Relaxed structures: P4/mmm Ba2Nb5O9(001) on Imma Zn2SnO4(010) [spinel (110)]

6 cells of Ba2Nb5O9(001) on 2 of Zn2SnO4(010), with [110] along [100]; the film is strained by +1.5% and −2.1% in the plane and +0.3% along its normal. The learned potential PET-MAD placed the film on the substrate, for up to three pairs of terminations. DFT then relaxed up to 6 Å on each side of the interface, with the rest of the substrate held and the rest of the film rigid, and the same atoms of each slab alone.

The interface (12 Ba, 30 Nb, 182 O, 32 Sn and 64 Zn atoms), relaxed in r2SCAN+rVV10:
320
Lattice="5.9844 0 0 0 17.3192 0 0 0 50.4" pbc="T T F"
O 1.538 4.571 7.063
O 4.448 4.571 7.062
O 1.453 8.418 7.062
O 4.529 8.416 7.063
O 1.538 13.231 7.063
O 4.448 13.231 7.062
O 1.453 17.077 7.062
O 4.529 17.076 7.063
Zn 1.496 6.496 7.3
Zn 4.489 6.494 7.298
Zn 1.496 15.155 7.3
Zn 4.489 15.153 7.298
Zn 2.992 0.754 7.493
Zn 0.001 3.574 7.493
Zn 2.992 9.413 7.493
Zn 0.001 12.234 7.493
Sn 0 0.033 8.453
Sn 2.994 4.294 8.453
Sn 0 8.693 8.453
Sn 2.994 12.953 8.453
O 5.983 2.065 8.639
O 2.991 2.263 8.64
O 2.993 6.356 8.612
O 0.001 6.633 8.612
O 5.983 10.725 8.639
O 2.991 10.922 8.64
O 2.993 15.015 8.612
O 0.001 15.292 8.612
O 1.391 0.06 10.1
O 4.593 0.06 10.1
O 1.601 4.268 10.1
O 4.385 4.269 10.101
O 1.391 8.72 10.1
O 4.593 8.72 10.1
O 1.601 12.928 10.1
O 4.385 12.928 10.101
Zn 1.496 2.165 10.153
Zn 4.488 2.165 10.154
Zn 0 5.482 10.187
Zn 2.993 7.506 10.186
Zn 1.496 10.824 10.153
Zn 4.488 10.824 10.154
Zn 0 14.142 10.187
Zn 2.993 16.165 10.186
O 5.983 2.042 11.579
O 2.991 2.287 11.58
O 5.983 10.702 11.579
O 2.991 10.947 11.58
Sn 0 0 11.659
Sn 2.992 4.33 11.659
Sn 0 8.66 11.659
Sn 2.992 12.989 11.659
O 2.992 6.368 11.765
O 0 6.622 11.765
O 2.992 15.027 11.765
O 0 15.281 11.765
Zn 2.992 1.222 13.218
Zn 0 3.108 13.218
O 1.593 4.335 13.218
O 4.391 4.335 13.218
Zn 1.496 6.495 13.218
Zn 4.488 6.495 13.218
O 1.399 8.654 13.218
O 4.585 8.654 13.218
Zn 2.992 9.882 13.218
Zn 0 11.768 13.218
O 1.593 12.995 13.218
O 4.391 12.995 13.218
Zn 1.496 15.154 13.218
Zn 4.488 15.154 13.218
O 1.399 17.314 13.218
O 4.585 17.314 13.218
O 2.992 6.368 14.672
O 0 6.622 14.672
O 2.992 15.027 14.672
O 0 15.281 14.672
Sn 0 0 14.777
Sn 2.992 4.33 14.777
Sn 0 8.66 14.777
Sn 2.992 12.989 14.777
O 0 2.038 14.883
O 2.992 2.292 14.883
O 0 10.698 14.883
O 2.992 10.951 14.883
O 1.399 0.006 16.336
O 4.585 0.006 16.336
Zn 1.496 2.165 16.336
Zn 4.488 2.165 16.336
O 1.593 4.324 16.336
O 4.391 4.324 16.336
Zn 0 5.552 16.336
Zn 2.992 7.438 16.336
O 1.399 8.665 16.336
O 4.585 8.665 16.336
Zn 1.496 10.825 16.336
Zn 4.488 10.825 16.336
O 1.593 12.984 16.336
O 4.391 12.984 16.336
Zn 0 14.211 16.336
Zn 2.992 16.097 16.336
O 0 2.038 17.79
O 2.992 2.292 17.79
O 0 10.698 17.79
O 2.992 10.951 17.79
Sn 0 0 17.895
Sn 2.992 4.33 17.895
Sn 0 8.66 17.895
Sn 2.992 12.989 17.895
O 2.992 6.368 18.001
O 0 6.622 18.001
O 2.992 15.027 18.001
O 0 15.281 18.001
Zn 2.992 1.222 19.454
Zn 0 3.108 19.454
O 1.593 4.335 19.454
O 4.391 4.335 19.454
Zn 1.496 6.495 19.454
Zn 4.488 6.495 19.454
O 1.399 8.654 19.454
O 4.585 8.654 19.454
Zn 2.992 9.882 19.454
Zn 0 11.768 19.454
O 1.593 12.995 19.454
O 4.391 12.995 19.454
Zn 1.496 15.154 19.454
Zn 4.488 15.154 19.454
O 1.399 17.314 19.454
O 4.585 17.314 19.454
O 2.992 6.368 20.908
O 0 6.622 20.908
O 2.992 15.027 20.908
O 0 15.281 20.908
Sn 0 0 21.013
Sn 2.992 4.33 21.013
Sn 0 8.66 21.013
Sn 2.992 12.989 21.013
O 0 2.038 21.119
O 2.992 2.292 21.119
O 0 10.698 21.119
O 2.992 10.951 21.119
O 1.399 0.006 22.572
O 4.585 0.006 22.572
Zn 1.496 2.165 22.572
Zn 4.488 2.165 22.572
O 1.593 4.324 22.572
O 4.391 4.324 22.572
Zn 0 5.552 22.572
Zn 2.992 7.438 22.572
O 1.399 8.665 22.572
O 4.585 8.665 22.572
Zn 1.496 10.825 22.572
Zn 4.488 10.825 22.572
O 1.593 12.984 22.572
O 4.391 12.984 22.572
Zn 0 14.211 22.572
Zn 2.992 16.097 22.572
O 0 2.038 24.026
O 2.992 2.292 24.026
O 0 10.698 24.026
O 2.992 10.951 24.026
Sn 0 0 24.131
Sn 2.992 4.33 24.131
Sn 0 8.66 24.131
Sn 2.992 12.989 24.131
O 2.992 6.368 24.237
O 0 6.622 24.237
O 2.992 15.027 24.237
O 0 15.281 24.237
O 1.38 0.01 25.706
Zn 2.982 1.225 25.709
Zn 5.978 3.117 25.675
O 1.587 4.335 25.652
O 4.379 4.333 25.692
Zn 1.484 6.489 25.689
Zn 4.465 6.523 25.689
O 1.413 8.646 25.679
O 4.604 8.67 25.705
Zn 3.002 9.884 25.709
Zn 0.006 11.777 25.675
O 1.605 12.993 25.692
O 4.397 12.994 25.652
Zn 4.5 15.148 25.689
Zn 1.519 15.182 25.689
O 4.571 17.305 25.679
O 2.975 6.37 27.135
O 3.009 15.029 27.135
Sn 5.936 0.031 27.248
Sn 2.961 4.313 27.228
O 5.952 6.659 27.159
Sn 0.048 8.691 27.248
Sn 3.022 12.973 27.228
O 0.033 15.318 27.159
O 5.947 2.049 27.334
O 0.037 10.709 27.334
O 2.975 2.254 27.43
O 3.009 10.914 27.43
O 1.364 4.27 28.503
O 4.619 12.929 28.504
Zn 5.724 5.497 28.699
Zn 0.259 14.157 28.699
O 4.501 0.03 28.781
Zn 1.461 2.173 28.81
Zn 4.514 2.361 28.83
O 4.192 4.341 28.828
Zn 3.058 7.42 28.807
O 1.483 8.69 28.782
Zn 4.523 10.833 28.809
Zn 1.47 11.02 28.831
O 1.791 13.001 28.828
Zn 2.926 16.08 28.807
O 1.334 0.01 28.857
O 4.65 8.67 28.856
O 5.933 2.081 30.253
Sn 2.074 4.697 30.341
O 0.05 10.741 30.253
Sn 3.909 13.356 30.342
Sn 5.834 0.009 30.361
Sn 0.15 8.668 30.361
O 3.012 6.416 30.535
O 2.971 15.076 30.535
O 0.286 5.531 30.64
O 5.697 14.19 30.641
O 2.745 2.868 30.662
O 3.236 11.527 30.663
Ba 4.842 4.015 32.097
Ba 1.141 12.675 32.098
Ba 1.733 1.507 32.694
Ba 4.249 10.166 32.693
Ba 1.644 7.076 32.813
Ba 4.34 15.736 32.813
O 1.637 4.345 32.914
O 4.346 13.005 32.914
O 4.435 1.357 32.985
O 4.391 7.404 33.039
O 1.548 10.016 32.986
O 1.593 16.062 33.039
Nb 4.531 1.361 34.849
O 0.079 2.841 34.809
Nb 1.565 4.253 34.83
O 0.022 5.751 34.845
Nb 4.53 7.119 34.838
Nb 1.452 10.02 34.849
O 5.904 11.5 34.809
Nb 4.417 12.912 34.83
O 5.961 14.411 34.845
Nb 1.453 15.779 34.838
O 2.993 2.846 34.919
O 3.024 5.738 34.937
O 2.989 11.506 34.919
O 2.959 14.398 34.937
O 0.02 8.619 34.959
O 2.932 8.641 34.99
O 3.05 17.301 34.991
O 5.963 17.278 34.958
O 1.485 4.309 36.839
O 4.498 12.969 36.839
Ba 1.513 1.394 36.911
O 4.529 1.473 36.884
Ba 4.518 4.287 36.891
Ba 1.513 7.181 36.926
O 4.499 7.196 36.886
O 1.454 10.133 36.884
Ba 4.47 10.053 36.911
Ba 1.465 12.947 36.891
Ba 4.47 15.841 36.926
O 1.484 15.855 36.886
O 2.99 2.865 38.874
O 5.983 2.865 38.876
O 2.991 5.752 38.876
O 5.983 5.752 38.874
O 2.99 8.638 38.874
O 5.983 8.638 38.876
O 2.991 11.525 38.876
O 5.983 11.525 38.874
O 2.99 14.411 38.874
O 5.983 14.412 38.876
O 2.991 17.298 38.876
O 5.983 17.298 38.874
Nb 4.488 1.422 38.981
Nb 1.496 4.308 38.981
Nb 4.488 7.195 38.981
Nb 1.496 10.082 38.981
Nb 4.488 12.968 38.981
Nb 1.496 15.854 38.981
O 1.496 1.421 40.936
O 4.488 4.308 40.936
O 1.496 7.194 40.936
O 4.488 10.081 40.936
O 1.496 12.967 40.936
O 4.488 15.854 40.936
Nb 2.996 2.863 41.045
Nb 5.983 2.865 41.047
Nb 0.004 5.749 41.045
Nb 2.991 5.751 41.047
Nb 2.996 8.636 41.045
Nb 5.983 8.638 41.047
Nb 0.004 11.522 41.045
Nb 2.991 11.524 41.047
Nb 2.996 14.409 41.045
Nb 5.983 14.411 41.047
Nb 0.004 17.295 41.045
Nb 2.991 17.297 41.047
Nb 4.492 1.429 42.99
Nb 1.5 4.315 42.99
Nb 4.492 7.202 42.99
Nb 1.5 10.088 42.99
Nb 4.492 12.975 42.99
Nb 1.5 15.861 42.99
O 2.993 2.868 43.105
O 5.984 2.868 43.106
O 0.001 5.754 43.105
O 2.991 5.754 43.106
O 2.993 8.641 43.105
O 5.984 8.641 43.106
O 0.001 11.528 43.105
O 2.991 11.527 43.106
O 2.993 14.414 43.105
O 5.984 14.414 43.106
O 0.001 17.3 43.105
O 2.991 17.3 43.106

The strained slab of P4/mmm Ba2Nb5O9(001) alone (12 Ba, 30 Nb and 54 O atoms), relaxed in r2SCAN+rVV10:
96
Lattice="5.9844 0 0 0 17.3192 0 0 0 24" pbc="T T F"
O 4.486 1.331 6.923
O 1.494 4.218 6.923
O 4.486 7.104 6.923
O 1.494 9.991 6.923
O 4.486 12.878 6.923
O 1.494 15.764 6.923
Ba 1.5 1.334 6.991
Ba 4.492 4.22 6.991
Ba 1.5 7.107 6.991
Ba 4.492 9.993 6.991
Ba 1.5 12.88 6.991
Ba 4.492 15.767 6.991
Nb 4.49 1.333 8.872
O 0.001 2.775 8.858
O 2.993 2.776 8.858
Nb 1.498 4.219 8.872
O 0.001 5.663 8.858
O 2.993 5.662 8.858
Nb 4.49 7.106 8.872
O 0.001 8.548 8.858
O 2.993 8.549 8.858
Nb 1.498 9.992 8.872
O 0.001 11.436 8.858
O 2.993 11.435 8.858
Nb 4.49 12.879 8.872
O 0.001 14.321 8.858
O 2.993 14.322 8.858
Nb 1.498 15.765 8.872
O 0.001 17.209 8.858
O 2.993 17.208 8.858
O 4.488 1.332 10.853
O 1.496 4.219 10.853
O 4.488 7.105 10.853
O 1.496 9.992 10.853
O 4.488 12.879 10.853
O 1.496 15.765 10.853
Ba 1.497 1.332 11.009
Ba 4.489 4.218 11.009
Ba 1.497 7.105 11.009
Ba 4.489 9.992 11.009
Ba 1.497 12.878 11.009
Ba 4.489 15.765 11.009
O 0 2.775 12.887
O 2.992 2.775 12.885
O -0.001 5.661 12.885
O 2.992 5.661 12.887
O 0 8.548 12.887
O 2.992 8.548 12.885
O -0.001 11.434 12.885
O 2.992 11.434 12.887
O 0 14.321 12.887
O 2.992 14.321 12.885
O -0.001 17.207 12.885
O 2.992 17.207 12.887
Nb 4.49 1.331 12.992
Nb 1.497 4.218 12.992
Nb 4.49 7.104 12.992
Nb 1.497 9.991 12.992
Nb 4.49 12.877 12.992
Nb 1.497 15.764 12.992
O 1.497 1.331 14.947
O 4.489 4.217 14.947
O 1.497 7.104 14.947
O 4.489 9.99 14.947
O 1.497 12.877 14.947
O 4.489 15.763 14.947
Nb 0 2.774 15.058
Nb 2.997 2.772 15.056
Nb 0.005 5.659 15.056
Nb 2.992 5.661 15.058
Nb 0 8.547 15.058
Nb 2.997 8.545 15.056
Nb 0.005 11.432 15.056
Nb 2.992 11.434 15.058
Nb 0 14.32 15.058
Nb 2.997 14.318 15.056
Nb 0.005 17.205 15.056
Nb 2.992 17.207 15.058
Nb 4.493 1.338 17.001
Nb 1.501 4.225 17.001
Nb 4.493 7.111 17.001
Nb 1.501 9.998 17.001
Nb 4.493 12.884 17.001
Nb 1.501 15.771 17.001
O 0 2.777 17.117
O 2.995 2.777 17.116
O 0.002 5.664 17.116
O 2.993 5.664 17.117
O 0 8.55 17.117
O 2.995 8.55 17.116
O 0.002 11.437 17.116
O 2.993 11.437 17.117
O 0 14.323 17.117
O 2.995 14.323 17.116
O 0.002 17.21 17.116
O 2.993 17.21 17.117

The interface (12 Ba, 30 Nb, 182 O, 32 Sn and 64 Zn atoms), relaxed in r2SCAN+rVV10:
320
Lattice="5.9844 0 0 0 17.3192 0 0 0 50.4" pbc="T T F"
O 1.538 4.571 7.295
O 4.448 4.571 7.293
O 1.453 8.418 7.293
O 4.529 8.416 7.294
O 1.538 13.231 7.295
O 4.448 13.231 7.293
O 1.453 17.077 7.293
O 4.529 17.076 7.294
Zn 1.496 6.496 7.531
Zn 4.489 6.494 7.529
Zn 1.496 15.155 7.531
Zn 4.489 15.153 7.529
Zn 2.992 0.754 7.724
Zn 0.001 3.574 7.724
Zn 2.992 9.413 7.724
Zn 0.001 12.234 7.724
Sn 0 0.033 8.684
Sn 2.994 4.294 8.685
Sn 0 8.693 8.684
Sn 2.994 12.953 8.685
O 2.993 6.356 8.843
O 0.001 6.633 8.844
O 2.993 15.015 8.843
O 0.001 15.292 8.844
O 5.983 2.065 8.87
O 2.991 2.263 8.871
O 5.983 10.725 8.87
O 2.991 10.922 8.871
O 1.391 0.06 10.331
O 4.593 0.06 10.331
O 1.601 4.268 10.331
O 4.385 4.269 10.332
O 1.391 8.72 10.331
O 4.593 8.72 10.331
O 1.601 12.928 10.331
O 4.385 12.928 10.332
Zn 1.496 2.165 10.385
Zn 4.488 2.165 10.385
Zn 0 5.482 10.418
Zn 2.993 7.506 10.418
Zn 1.496 10.824 10.385
Zn 4.488 10.824 10.385
Zn 0 14.142 10.418
Zn 2.993 16.165 10.418
O 5.983 2.042 11.811
O 2.991 2.287 11.811
O 5.983 10.702 11.811
O 2.991 10.947 11.811
Sn 0 0 11.89
Sn 2.992 4.33 11.89
Sn 0 8.66 11.89
Sn 2.992 12.989 11.89
O 2.992 6.368 11.996
O 0 6.622 11.996
O 2.992 15.027 11.996
O 0 15.281 11.996
Zn 2.992 1.222 13.45
Zn 0 3.108 13.45
O 1.593 4.335 13.45
O 4.391 4.335 13.45
Zn 1.496 6.495 13.45
Zn 4.488 6.495 13.45
O 1.399 8.654 13.45
O 4.585 8.654 13.45
Zn 2.992 9.882 13.45
Zn 0 11.768 13.45
O 1.593 12.995 13.45
O 4.391 12.995 13.45
Zn 1.496 15.154 13.45
Zn 4.488 15.154 13.45
O 1.399 17.314 13.45
O 4.585 17.314 13.45
O 2.992 6.368 14.903
O 0 6.622 14.903
O 2.992 15.027 14.903
O 0 15.281 14.903
Sn 0 0 15.008
Sn 2.992 4.33 15.008
Sn 0 8.66 15.008
Sn 2.992 12.989 15.008
O 0 2.038 15.114
O 2.992 2.292 15.114
O 0 10.698 15.114
O 2.992 10.951 15.114
O 1.399 0.006 16.567
O 4.585 0.006 16.567
Zn 1.496 2.165 16.567
Zn 4.488 2.165 16.567
O 1.593 4.324 16.567
O 4.391 4.324 16.567
Zn 0 5.552 16.567
Zn 2.992 7.438 16.567
O 1.399 8.665 16.567
O 4.585 8.665 16.567
Zn 1.496 10.825 16.567
Zn 4.488 10.825 16.567
O 1.593 12.984 16.567
O 4.391 12.984 16.567
Zn 0 14.211 16.567
Zn 2.992 16.097 16.567
O 0 2.038 18.021
O 2.992 2.292 18.021
O 0 10.698 18.021
O 2.992 10.951 18.021
Sn 0 0 18.127
Sn 2.992 4.33 18.127
Sn 0 8.66 18.127
Sn 2.992 12.989 18.127
O 2.992 6.368 18.232
O 0 6.622 18.232
O 2.992 15.027 18.232
O 0 15.281 18.232
Zn 2.992 1.222 19.685
Zn 0 3.108 19.685
O 1.593 4.335 19.685
O 4.391 4.335 19.685
Zn 1.496 6.495 19.685
Zn 4.488 6.495 19.685
O 1.399 8.654 19.685
O 4.585 8.654 19.685
Zn 2.992 9.882 19.685
Zn 0 11.768 19.685
O 1.593 12.995 19.685
O 4.391 12.995 19.685
Zn 1.496 15.154 19.685
Zn 4.488 15.154 19.685
O 1.399 17.314 19.685
O 4.585 17.314 19.685
O 2.992 6.368 21.139
O 0 6.622 21.139
O 2.992 15.027 21.139
O 0 15.281 21.139
Sn 0 0 21.244
Sn 2.992 4.33 21.244
Sn 0 8.66 21.244
Sn 2.992 12.989 21.244
O 0 2.038 21.35
O 2.992 2.292 21.35
O 0 10.698 21.35
O 2.992 10.951 21.35
O 1.399 0.006 22.803
O 4.585 0.006 22.803
Zn 1.496 2.165 22.803
Zn 4.488 2.165 22.803
O 1.593 4.324 22.803
O 4.391 4.324 22.803
Zn 0 5.552 22.803
Zn 2.992 7.438 22.803
O 1.399 8.665 22.803
O 4.585 8.665 22.803
Zn 1.496 10.825 22.803
Zn 4.488 10.825 22.803
O 1.593 12.984 22.803
O 4.391 12.984 22.803
Zn 0 14.211 22.803
Zn 2.992 16.097 22.803
O 0 2.038 24.257
O 2.992 2.292 24.257
O 0 10.698 24.257
O 2.992 10.951 24.257
Sn 0 0 24.362
Sn 2.992 4.33 24.362
Sn 0 8.66 24.362
Sn 2.992 12.989 24.362
O 2.992 6.368 24.468
O 0 6.622 24.468
O 2.992 15.027 24.468
O 0 15.281 24.468
O 4.559 0.003 25.839
Zn 2.99 1.245 25.916
Zn 5.961 3.154 25.864
O 4.348 4.331 25.931
O 1.567 4.352 25.887
Zn 1.493 6.512 25.914
Zn 4.471 6.488 25.936
O 4.387 12.93 25.947
Zn 1.474 15.108 25.898
Zn 4.48 15.146 25.902
O 1.425 17.309 25.877
O 1.388 8.716 25.951
O 4.592 8.715 25.95
Zn 2.993 9.932 25.983
Zn 0.009 11.725 25.991
O 1.617 12.923 25.963
O 5.967 6.66 27.328
O 2.979 14.994 27.288
O 5.965 15.329 27.307
Sn 5.972 0.081 27.358
O 2.953 6.314 27.369
O 0.039 2.11 27.5
Sn 2.905 4.262 27.475
Sn 5.979 8.715 27.505
Sn 3.023 12.94 27.527
O 2.936 2.236 27.628
O 0.03 10.746 27.821
O 3.011 10.916 27.802
Zn 2.806 16.416 28.602
O 4.433 0.169 28.655
Zn 5.969 5.378 28.828
Zn 4.562 2.255 28.919
Zn 0.088 14.264 28.927
O 1.554 4.176 29.034
O 4.336 4.268 28.965
Zn 2.993 7.389 28.992
O 1.157 17.295 28.994
O 1.402 8.575 29.061
O 4.577 8.591 29.062
O 4.467 13.115 29.057
O 1.716 13.221 29.11
Zn 1.411 2.045 29.169
Zn 1.574 10.704 29.335
Zn 4.518 10.806 29.327
O 3.512 15.91 30.364
Sn 5.352 17.1 30.444
O 5.772 1.748 30.476
Sn 5.969 8.078 30.523
Sn 3.163 13.991 30.466
O 0.007 6.179 30.574
O 2.893 1.401 30.685
Sn 2.985 4.46 30.688
O 0.195 15.288 30.745
O 3.001 6.545 30.753
O 0.028 10.104 30.789
O 3.023 11.147 30.773
Nb 2.926 1.038 32.438
Nb 3.023 12.16 32.407
O 4.662 16.893 32.668
Nb 3.013 6.771 32.823
O 1.499 8.185 32.771
O 4.545 8.183 32.759
Nb 0.126 15.209 32.844
O 1.636 16.845 32.838
O 1.516 2.358 32.899
O 4.428 2.356 32.935
Nb 5.982 3.86 32.886
O 1.524 5.26 32.877
O 4.481 5.268 32.883
Nb 0.036 9.689 32.935
O 1.614 13.773 32.918
O 4.599 13.817 32.897
O 1.492 11.088 32.979
O 4.567 11.101 32.98
Nb 4.609 16.765 34.814
O 0.058 0.915 34.906
Nb 4.538 2.373 34.935
Nb 1.498 5.24 34.906
Nb 4.538 5.239 34.916
O 0.03 6.722 34.949
Nb 1.533 8.163 34.88
Nb 4.519 8.166 34.874
Nb 1.552 13.932 34.937
Nb 4.589 13.945 34.914
O 3.073 15.362 34.875
Nb 1.554 16.78 34.892
Nb 1.497 2.395 34.961
O 3.018 3.804 34.957
O 3.032 9.618 34.955
Nb 1.523 11.04 35.028
Nb 4.546 11.049 35.018
O 0.058 12.486 35.028
Nb 3.045 0.924 36.904
Nb 0.037 3.812 36.936
Nb 3.03 6.707 36.907
Nb 0.043 9.585 36.941
Nb 0.051 15.381 36.901
O 1.534 8.145 37.027
O 4.528 8.146 37.023
Nb 3.047 12.498 36.956
O 1.558 16.802 37.039
O 4.549 16.811 36.977
O 1.536 2.364 37.085
O 4.528 2.364 37.084
O 1.533 5.269 37.058
O 4.524 5.264 37.061
O 1.551 11.039 37.133
O 4.531 11.04 37.129
O 1.554 13.941 37.084
O 4.538 13.939 37.074
Ba 0.049 0.936 38.947
Ba 3.042 3.823 38.947
Ba 0.049 6.71 38.947
Ba 3.042 9.596 38.947
Ba 0.049 12.483 38.947
Ba 3.042 15.369 38.947
O 3.034 0.933 39.094
O 0.041 3.819 39.094
O 3.034 6.706 39.094
O 0.041 9.592 39.094
O 3.034 12.479 39.094
O 0.041 15.366 39.094
Nb 3.038 0.935 41.071
O 1.543 2.38 41.087
O 4.532 2.377 41.088
Nb 0.046 3.822 41.071
O 1.54 5.263 41.088
O 4.535 5.266 41.087
Nb 3.038 6.709 41.071
O 4.532 8.15 41.088
O 1.543 8.153 41.087
Nb 0.046 9.595 41.071
O 1.54 11.036 41.088
O 4.535 11.039 41.087
Nb 3.038 12.482 41.071
O 1.543 13.926 41.087
O 4.532 13.923 41.088
Nb 0.046 15.368 41.071
O 1.54 16.809 41.088
O 4.535 16.812 41.087
Ba 0.055 0.938 42.928
Ba 3.047 3.824 42.928
Ba 0.055 6.711 42.928
Ba 3.047 9.597 42.928
Ba 0.055 12.484 42.928
Ba 3.047 15.37 42.928
O 3.028 0.93 43.053
O 0.036 3.816 43.053
O 3.028 6.703 43.053
O 0.036 9.589 43.053
O 3.028 12.476 43.053
O 0.036 15.362 43.053

The strained slab of P4/mmm Ba2Nb5O9(001) alone (12 Ba, 30 Nb and 54 O atoms), relaxed in r2SCAN+rVV10:
96
Lattice="5.9844 0 0 0 17.3192 0 0 0 24" pbc="T T F"
O 1.527 2.371 6.923
O 4.519 2.371 6.922
O 1.527 5.257 6.923
O 4.519 5.257 6.923
O 1.527 8.144 6.922
O 4.519 8.144 6.922
O 1.527 11.03 6.923
O 4.519 11.03 6.923
O 1.528 13.918 6.923
O 4.519 13.918 6.923
O 1.527 16.803 6.923
O 4.519 16.803 6.923
Nb 3.023 0.93 7.018
Nb 0.031 3.817 7.019
Nb 3.023 6.703 7.019
Nb 0.031 9.59 7.019
Nb 3.023 12.477 7.019
Nb 0.031 15.363 7.019
O 0.031 0.929 9.046
Nb 1.531 2.369 8.971
Nb 4.516 2.37 8.97
O 3.023 3.815 9.046
Nb 1.528 5.259 8.971
Nb 4.52 5.258 8.971
O 0.031 6.702 9.046
Nb 1.53 8.143 8.971
Nb 4.517 8.144 8.971
O 3.023 9.588 9.046
Nb 1.527 11.032 8.971
Nb 4.52 11.031 8.971
O 0.031 12.475 9.046
Nb 1.531 13.915 8.971
Nb 4.516 13.916 8.971
O 3.023 15.361 9.046
Nb 1.528 16.805 8.971
Nb 4.519 16.805 8.971
Nb 3.023 0.928 11.009
Nb 0.03 3.814 11.01
Nb 3.023 6.701 11.009
Nb 0.03 9.587 11.01
Nb 3.022 12.474 11.009
Nb 0.03 15.36 11.01
O 1.527 2.372 11.122
O 4.519 2.371 11.122
O 1.527 5.257 11.122
O 4.519 5.258 11.122
O 1.527 8.145 11.122
O 4.519 8.144 11.122
O 1.527 11.03 11.122
O 4.519 11.031 11.122
O 1.527 13.918 11.122
O 4.519 13.917 11.122
O 1.527 16.803 11.122
O 4.519 16.804 11.122
Ba 0.034 0.929 13.005
Ba 3.026 3.816 13.005
Ba 0.034 6.702 13.005
Ba 3.026 9.589 13.005
Ba 0.034 12.476 13.005
Ba 3.026 15.362 13.005
O 3.018 0.926 13.153
O 0.026 3.812 13.153
O 3.018 6.699 13.153
O 0.026 9.585 13.153
O 3.018 12.472 13.153
O 0.026 15.358 13.153
Nb 3.023 0.928 15.129
O 1.527 2.373 15.146
O 4.517 2.369 15.146
Nb 0.03 3.815 15.129
O 1.525 5.256 15.146
O 4.519 5.259 15.146
Nb 3.023 6.702 15.129
O 1.527 8.146 15.146
O 4.517 8.143 15.146
Nb 0.03 9.588 15.129
O 1.525 11.029 15.146
O 4.519 11.032 15.146
Nb 3.023 12.475 15.129
O 1.527 13.919 15.146
O 4.517 13.916 15.146
Nb 0.03 15.361 15.129
O 1.525 16.802 15.146
O 4.519 16.805 15.146
Ba 0.04 0.93 16.987
Ba 3.032 3.817 16.987
Ba 0.04 6.704 16.987
Ba 3.032 9.59 16.987
Ba 0.04 12.477 16.987
Ba 3.032 15.363 16.987
O 3.013 0.922 17.111
O 0.02 3.809 17.111
O 3.013 6.696 17.111
O 0.02 9.582 17.111
O 3.013 12.469 17.111
O 0.021 15.355 17.111
